Relaxed structures from a DFT study of a proton bound to O at the 180° domain wall on (100) in polar orthorhombic (Pca21) ZrO2

They can include metastable forms and reference structures, such as a clean host or a free molecule. Learned potentials proposed many of the starting structures, and made any amorphous part.

The defect with the wall at one place (HO128Zr64, charge +1), relaxed in r2SCAN+rVV10:
193
Lattice="5.0826 5.0604 0 -5.0826 5.0604 0 -0.0706 -0.079 42.0612" pbc="T T T"
Zr 0.084 4.956 0.17
Zr 0.084 10.016 0.17
O -2.796 5.817 0.612
O 2.286 5.817 0.612
O -1.25 3.43 1.269
O -1.25 8.49 1.269
O 1.29 3.617 1.374
O 1.29 8.677 1.374
O -0.463 0.779 1.968
O -0.463 5.84 1.968
Zr -2.431 4.918 2.459
Zr 2.652 4.918 2.459
Zr 0.066 2.573 2.788
Zr 0.066 7.634 2.788
O -3.1 6.665 3.269
O 1.983 6.665 3.269
O -1.179 3.954 3.874
O 3.903 3.955 3.874
O -3.724 3.936 4.017
O 1.358 3.936 4.017
O -0.593 1.582 4.564
O -0.593 6.642 4.564
Zr -2.456 2.565 5.078
Zr -2.456 7.625 5.078
Zr 0.086 4.917 5.411
Zr 0.086 9.977 5.411
O -3.14 5.907 5.935
O 1.943 5.907 5.935
O -1.179 3.539 6.483
O -1.178 8.6 6.483
O 1.363 3.544 6.656
O 1.363 8.604 6.656
O -0.603 0.845 7.195
O -0.603 5.905 7.195
Zr -2.451 4.915 7.709
Zr 2.632 4.915 7.709
Zr 0.088 2.56 8.036
Zr 0.088 7.62 8.036
O -3.147 6.624 8.58
O 1.936 6.624 8.58
O -1.176 3.93 9.11
O 3.907 3.93 9.111
O -3.716 3.932 9.292
O 1.367 3.932 9.292
O -0.604 1.565 9.828
O -0.604 6.625 9.828
Zr -2.45 2.554 10.339
Zr -2.45 7.614 10.339
Zr 0.091 4.911 10.664
Zr 0.09 9.972 10.665
O -3.146 5.906 11.219
O 1.936 5.906 11.219
O -1.172 3.54 11.742
O -1.172 8.6 11.742
O 1.369 3.534 11.926
O 1.369 8.595 11.927
O -0.603 0.841 12.465
O -0.603 5.902 12.465
Zr -2.447 4.91 12.968
Zr 2.635 4.91 12.968
Zr 0.094 2.553 13.294
Zr 0.094 7.613 13.294
O -3.143 6.617 13.855
O 1.939 6.617 13.855
O -1.17 3.919 14.376
O 3.912 3.918 14.378
O -3.71 3.928 14.56
O 1.372 3.93 14.558
O -0.597 1.556 15.104
O -0.596 6.619 15.105
Zr -2.445 2.547 15.597
Zr -2.446 7.608 15.598
Zr 0.097 4.904 15.925
Zr 0.096 9.958 15.923
O -3.136 5.895 16.489
O 1.948 5.896 16.489
O -1.168 3.536 17.009
O -1.168 8.593 17.016
O 1.374 3.522 17.182
O 1.37 8.581 17.193
O -0.587 0.825 17.747
O -0.583 5.891 17.759
Zr -2.446 4.906 18.227
Zr 2.642 4.906 18.221
Zr 0.102 2.542 18.543
Zr 0.106 7.61 18.568
O -3.12 6.622 19.118
O 1.959 6.621 19.123
O -1.162 3.91 19.636
O 3.917 3.913 19.659
O -3.702 3.933 19.813
O 1.378 3.93 19.785
O -0.555 1.59 20.41
O -0.557 6.631 20.453
Zr -2.441 2.557 20.874
Zr -2.45 7.61 20.873
Zr 0.128 4.859 21.127
Zr -4.977 4.9 21.175
O -3.051 5.858 21.718
O 2.014 5.86 21.71
O -1.194 3.612 22.294
O -1.191 8.605 22.31
O 1.336 3.503 22.396
O 1.342 8.568 22.418
O -0.407 0.752 23.073
O -0.365 5.831 23.171
Zr -2.525 4.924 23.518
Zr 2.649 4.954 23.488
Zr 0.081 2.57 23.823
H 0.091 5.288 23.851
Zr 0.093 7.818 23.89
O -2.789 6.796 24.238
O 2.395 6.813 24.249
O 1.204 4.232 24.91
O -1.296 3.893 24.981
O 3.769 3.879 25.014
O -3.854 4.176 24.982
O 0.251 1.761 25.716
O 0.27 6.793 25.669
Zr 2.384 2.597 26.149
Zr -2.652 2.602 26.154
Zr -0.113 4.963 26.503
Zr 4.96 4.973 26.516
O -2.08 5.902 26.897
O 3.008 5.892 26.915
O 1.159 3.549 27.54
O 1.16 8.602 27.542
O -1.381 3.599 27.679
O -1.386 8.654 27.682
O 0.536 0.853 28.249
O 0.535 5.915 28.241
Zr -2.666 4.935 28.784
Zr 2.417 4.936 28.787
Zr -0.121 2.596 29.116
Zr -0.12 7.657 29.107
O -1.989 6.669 29.575
O 3.098 6.671 29.578
O -3.936 3.974 30.157
O 1.145 3.972 30.157
O -1.395 3.958 30.32
O 3.688 3.957 30.322
O 0.564 1.602 30.856
O 0.565 6.661 30.853
Zr -2.662 2.587 31.411
Zr 2.422 2.587 31.411
Zr -0.117 4.946 31.741
Zr 4.965 4.944 31.741
O -1.974 5.928 32.229
O 3.108 5.928 32.229
O 1.148 3.561 32.781
O 1.147 8.621 32.782
O -1.393 3.568 32.954
O -1.393 8.628 32.955
O 0.572 0.87 33.489
O 0.572 5.931 33.488
Zr -2.658 4.934 34.041
Zr 2.425 4.934 34.041
Zr -0.119 2.582 34.368
Zr -0.119 7.642 34.369
O -1.972 6.654 34.867
O 3.111 6.654 34.867
O -3.934 3.956 35.414
O 1.149 3.956 35.414
O -1.392 3.956 35.584
O 3.691 3.957 35.584
O 0.566 1.591 36.131
O 0.566 6.651 36.131
Zr -2.658 2.581 36.666
Zr 2.425 2.581 36.666
Zr -0.116 4.933 36.999
Zr -0.116 9.993 36.999
O -1.981 5.913 37.5
O 3.102 5.913 37.5
O 1.152 3.559 38.051
O 1.152 8.62 38.051
O -1.393 3.543 38.194
O -1.393 8.604 38.194
O 0.526 0.832 38.797
O 0.526 5.892 38.797
Zr -2.639 4.922 39.289
Zr 2.444 4.923 39.289
Zr -0.143 2.578 39.618
Zr -0.143 7.638 39.618
O -2.113 6.719 40.097
O 2.97 6.719 40.097
O -3.862 3.878 40.694
O 1.221 3.878 40.694
O -1.321 4.068 40.798
O 3.761 4.068 40.798
O 0.217 1.678 41.455
O 0.217 6.739 41.455
Zr -2.656 2.539 41.907
Zr 2.426 2.539 41.907

The defect with the wall at one place (HO128Zr64, charge +1), relaxed in r2SCAN+rVV10:
193
Lattice="5.0826 5.0604 0 -5.0826 5.0604 0 -0.0706 -0.079 42.0612" pbc="T T T"
Zr 0.09 4.957 0.168
Zr 0.09 10.017 0.169
O -2.792 5.818 0.611
O 2.291 5.817 0.61
O -1.245 3.431 1.268
O -1.245 8.492 1.268
O 1.295 3.617 1.373
O 1.295 8.678 1.373
O -0.459 0.78 1.966
O -0.459 5.841 1.966
Zr -2.426 4.919 2.459
Zr 2.656 4.919 2.458
Zr 0.07 2.574 2.787
Zr 0.07 7.635 2.787
O -3.096 6.666 3.268
O 1.987 6.666 3.267
O -1.175 3.955 3.873
O 3.907 3.956 3.873
O -3.721 3.937 4.016
O 1.362 3.937 4.017
O -0.59 1.583 4.563
O -0.591 6.643 4.563
Zr -2.453 2.566 5.078
Zr -2.453 7.626 5.078
Zr 0.089 4.918 5.41
Zr 0.089 9.978 5.41
O -3.138 5.909 5.934
O 1.945 5.908 5.934
O -1.177 3.541 6.482
O -1.177 8.601 6.482
O 1.365 3.545 6.657
O 1.365 8.605 6.657
O -0.602 0.846 7.194
O -0.602 5.907 7.194
Zr -2.45 4.916 7.709
Zr 2.633 4.917 7.709
Zr 0.088 2.561 8.036
Zr 0.088 7.622 8.036
O -3.147 6.625 8.58
O 1.936 6.625 8.579
O -1.176 3.93 9.11
O 3.906 3.93 9.111
O -3.716 3.933 9.293
O 1.367 3.933 9.293
O -0.606 1.565 9.827
O -0.606 6.625 9.828
Zr -2.452 2.554 10.339
Zr -2.452 7.614 10.339
Zr 0.088 4.912 10.665
Zr 0.088 9.972 10.665
O -3.149 5.907 11.22
O 1.933 5.907 11.22
O -1.175 3.541 11.742
O -1.175 8.601 11.743
O 1.366 3.535 11.928
O 1.366 8.595 11.928
O -0.608 0.842 12.464
O -0.608 5.903 12.464
Zr -2.451 4.911 12.969
Zr 2.631 4.91 12.969
Zr 0.089 2.554 13.295
Zr 0.089 7.613 13.294
O -3.15 6.616 13.857
O 1.932 6.616 13.856
O -1.176 3.919 14.376
O 3.906 3.918 14.378
O -3.716 3.927 14.563
O 1.366 3.929 14.562
O -0.606 1.554 15.102
O -0.606 6.618 15.104
Zr -2.451 2.547 15.598
Zr -2.453 7.607 15.599
Zr 0.088 4.905 15.925
Zr 0.088 9.958 15.924
O -3.15 5.899 16.493
O 1.937 5.898 16.49
O -1.177 3.537 17.007
O -1.177 8.593 17.018
O 1.366 3.525 17.187
O 1.361 8.583 17.199
O -0.604 0.827 17.74
O -0.597 5.895 17.754
Zr -2.455 4.907 18.23
Zr 2.631 4.907 18.222
Zr 0.092 2.538 18.542
Zr 0.093 7.611 18.57
O -3.135 6.618 19.126
O 1.934 6.614 19.127
O -1.172 3.908 19.629
O 3.904 3.916 19.666
O -3.716 3.932 19.83
O 1.369 3.922 19.797
O -0.581 1.575 20.385
O -0.593 6.619 20.437
Zr -2.45 2.552 20.875
Zr -2.46 7.608 20.878
Zr 0.114 4.861 21.124
Zr 0.075 9.96 21.188
O 1.97 5.885 21.731
O -3.114 5.893 21.756
O -1.197 3.588 22.28
O -1.192 8.573 22.326
O 1.34 3.548 22.434
O 1.334 8.593 22.442
O -0.556 0.812 23.03
O -0.49 5.86 23.104
Zr -2.555 4.897 23.522
Zr 2.619 4.943 23.514
Zr 0.083 2.558 23.846
H -0.159 5.299 23.827
Zr 0.08 7.776 23.919
O -3.087 6.696 24.337
O 1.983 6.71 24.346
O -1.209 3.97 24.892
O -3.771 4.016 25.048
O 1.311 4.022 25.022
O 3.862 3.976 24.967
O -0.46 1.679 25.71
O -0.475 6.694 25.674
Zr -2.464 2.566 26.168
Zr 2.592 2.575 26.166
Zr -5.004 4.943 26.527
Zr 0.104 4.911 26.52
O -2.831 5.79 26.882
O 2.31 5.782 26.882
O 1.248 3.36 27.616
O -1.291 3.685 27.616
O 1.249 8.421 27.607
O -1.293 8.72 27.625
O 0.219 0.724 28.374
O 0.263 5.792 28.355
Zr -2.677 4.923 28.797
Zr 2.422 4.924 28.804
Zr -0.107 2.588 29.13
Zr -0.1 7.641 29.119
O -2.086 6.709 29.521
O 2.991 6.72 29.526
O -3.913 3.998 30.191
O 1.172 3.998 30.192
O -1.372 3.944 30.308
O 3.711 3.94 30.311
O 0.532 1.633 30.884
O 0.53 6.693 30.884
Zr -2.658 2.593 31.412
Zr 2.427 2.592 31.411
Zr -0.108 4.942 31.743
Zr -0.109 10.001 31.743
O -1.987 5.915 32.206
O 3.096 5.915 32.205
O 1.158 3.555 32.794
O 1.157 8.617 32.795
O -1.383 3.568 32.949
O -1.383 8.629 32.949
O 0.568 0.862 33.494
O 0.568 5.922 33.495
Zr -2.652 4.934 34.038
Zr 2.431 4.934 34.038
Zr -0.11 2.583 34.368
Zr -0.11 7.643 34.369
O -1.971 6.658 34.858
O 3.112 6.658 34.858
O -3.925 3.96 35.417
O 1.158 3.96 35.417
O -1.384 3.958 35.58
O 3.699 3.958 35.58
O 0.569 1.595 36.132
O 0.569 6.655 36.133
Zr -2.651 2.582 36.663
Zr 2.432 2.582 36.664
Zr -0.108 4.933 36.998
Zr -0.108 9.994 36.998
O -1.976 5.913 37.496
O 3.106 5.913 37.496
O 1.16 3.559 38.051
O 1.16 8.619 38.051
O -1.386 3.544 38.191
O -1.386 8.604 38.191
O 0.531 0.831 38.796
O 0.531 5.891 38.797
Zr -2.632 4.923 39.287
Zr 2.451 4.923 39.287
Zr -0.136 2.579 39.616
Zr -0.136 7.639 39.616
O -2.107 6.72 40.095
O 2.976 6.72 40.095
O -3.855 3.879 40.693
O 1.227 3.879 40.693
O -1.315 4.069 40.796
O 3.768 4.069 40.795
O 0.223 1.679 41.453
O 0.223 6.74 41.453
Zr -2.65 2.539 41.906
Zr 2.432 2.54 41.906

The defect with the wall at one place (HO128Zr64, charge +1), relaxed in r2SCAN+rVV10:
193
Lattice="5.0826 5.0604 0 -5.0826 5.0604 0 -0.0706 -0.079 42.0612" pbc="T T T"
Zr 0.091 4.953 0.17
Zr 0.091 10.014 0.17
O -2.79 5.815 0.611
O 2.293 5.814 0.61
O -1.244 3.428 1.268
O -1.244 8.489 1.269
O 1.297 3.614 1.375
O 1.297 8.675 1.374
O -0.457 0.777 1.968
O -0.457 5.838 1.968
Zr -2.425 4.917 2.459
Zr 2.657 4.917 2.459
Zr 0.071 2.572 2.789
Zr 0.071 7.632 2.789
O -3.096 6.663 3.269
O 1.988 6.664 3.268
O -1.175 3.952 3.874
O 3.908 3.953 3.874
O -3.72 3.934 4.017
O 1.362 3.934 4.017
O -0.59 1.58 4.564
O -0.59 6.64 4.564
Zr -2.453 2.563 5.079
Zr -2.453 7.623 5.079
Zr 0.089 4.915 5.411
Zr 0.089 9.975 5.411
O -3.138 5.906 5.936
O 1.945 5.905 5.935
O -1.177 3.538 6.483
O -1.177 8.599 6.483
O 1.364 3.542 6.657
O 1.365 8.602 6.657
O -0.603 0.844 7.195
O -0.602 5.904 7.196
Zr -2.451 4.914 7.71
Zr 2.632 4.915 7.71
Zr 0.087 2.559 8.037
Zr 0.087 7.62 8.037
O -3.147 6.624 8.58
O 1.935 6.624 8.58
O -1.177 3.928 9.111
O 3.905 3.929 9.111
O -3.717 3.931 9.293
O 1.365 3.931 9.293
O -0.607 1.563 9.828
O -0.606 6.624 9.829
Zr -2.453 2.553 10.34
Zr -2.453 7.613 10.34
Zr 0.087 4.91 10.666
Zr 0.086 9.97 10.666
O -3.15 5.905 11.22
O 1.932 5.905 11.22
O -1.177 3.539 11.743
O -1.177 8.599 11.744
O 1.364 3.533 11.929
O 1.364 8.594 11.929
O -0.609 0.841 12.465
O -0.609 5.902 12.465
Zr -2.453 4.91 12.97
Zr 2.629 4.91 12.97
Zr 0.087 2.553 13.296
Zr 0.087 7.613 13.295
O -3.151 6.616 13.858
O 1.931 6.616 13.856
O -1.178 3.918 14.377
O 3.904 3.918 14.38
O -3.718 3.927 14.564
O 1.363 3.928 14.563
O -0.608 1.554 15.103
O -0.608 6.617 15.104
Zr -2.454 2.547 15.6
Zr -2.455 7.607 15.601
Zr 0.086 4.904 15.927
Zr 0.085 9.958 15.925
O -3.152 5.899 16.494
O 1.936 5.898 16.491
O -1.179 3.537 17.009
O -1.179 8.593 17.021
O 1.364 3.526 17.189
O 1.359 8.584 17.201
O -0.606 0.827 17.74
O -0.6 5.897 17.753
Zr -2.458 4.908 18.233
Zr 2.629 4.909 18.224
Zr 0.089 2.539 18.544
Zr 0.089 7.612 18.573
O -3.137 6.619 19.129
O 1.931 6.615 19.128
O -1.174 3.91 19.631
O 3.901 3.919 19.67
O -3.718 3.933 19.836
O 1.367 3.922 19.803
O -0.587 1.575 20.38
O -0.599 6.619 20.435
Zr -2.451 2.553 20.878
Zr -2.462 7.611 20.881
Zr 0.11 4.864 21.128
Zr 0.068 9.963 21.191
O 1.962 5.891 21.736
O -3.123 5.901 21.765
O -1.2 3.588 22.282
O -1.195 8.573 22.333
O 1.339 3.556 22.448
O 1.331 8.598 22.454
O -0.575 0.826 23.013
O -0.507 5.873 23.089
Zr -2.561 4.9 23.526
Zr 2.613 4.949 23.521
H -0.201 5.311 23.824
Zr 0.079 2.559 23.854
Zr 0.075 7.777 23.927
O -3.126 6.669 24.366
O 1.939 6.684 24.369
O -1.189 4.005 24.889
O 3.879 4.012 24.969
O -3.75 3.989 25.079
O 1.332 3.986 25.062
O -0.577 6.678 25.634
O -0.578 1.641 25.663
Zr -2.46 2.584 26.183
Zr 2.605 2.603 26.179
Zr 0.084 4.946 26.539
Zr -5.013 4.968 26.553
O -3.104 5.907 26.985
O 1.99 5.901 26.985
O -1.203 3.59 27.559
O -1.206 8.643 27.574
O 1.335 3.546 27.686
O 1.337 8.606 27.679
O -0.477 5.885 28.344
O -0.484 0.826 28.355
Zr -2.473 4.954 28.812
Zr 2.609 4.95 28.823
Zr 0.11 2.617 29.142
Zr 0.11 7.676 29.134
O -2.82 6.811 29.511
O 2.262 6.811 29.51
O -1.286 3.853 30.252
O 3.796 3.853 30.257
O -3.829 4.175 30.257
O 1.253 4.173 30.261
O 0.24 1.744 30.998
O 0.238 6.803 30.996
Zr -2.671 2.6 31.43
Zr 2.415 2.6 31.433
Zr -0.102 4.949 31.756
Zr -0.101 10.008 31.755
O -2.092 5.868 32.157
O 2.99 5.869 32.156
O 1.173 3.525 32.83
O 1.173 8.585 32.829
O -1.37 3.58 32.943
O -1.369 8.641 32.944
O 0.53 0.828 33.525
O 0.529 5.889 33.525
Zr -2.656 4.925 34.042
Zr 2.427 4.925 34.042
Zr -0.109 2.581 34.373
Zr -0.109 7.642 34.374
O -1.99 6.665 34.84
O 3.092 6.666 34.839
O -3.923 3.96 35.433
O 1.16 3.96 35.432
O -1.382 3.953 35.579
O 3.701 3.953 35.58
O 0.559 1.598 36.141
O 0.559 6.658 36.142
Zr -2.651 2.579 36.665
Zr 2.431 2.579 36.665
Zr -0.106 4.928 37.002
Zr -0.106 9.988 37.002
O -1.982 5.906 37.492
O 3.101 5.906 37.492
O 1.163 3.552 38.058
O 1.163 8.613 38.058
O -1.383 3.539 38.191
O -1.384 8.6 38.191
O 0.528 0.824 38.8
O 0.528 5.884 38.8
Zr -2.631 4.918 39.288
Zr 2.452 4.918 39.288
Zr -0.135 2.575 39.618
Zr -0.135 7.635 39.619
O -2.108 6.717 40.095
O 2.974 6.717 40.095
O -3.854 3.876 40.696
O 1.229 3.876 40.696
O -1.313 4.065 40.796
O 3.769 4.065 40.796
O 0.221 1.676 41.456
O 0.22 6.737 41.457
Zr -2.649 2.536 41.907
Zr 2.434 2.536 41.907
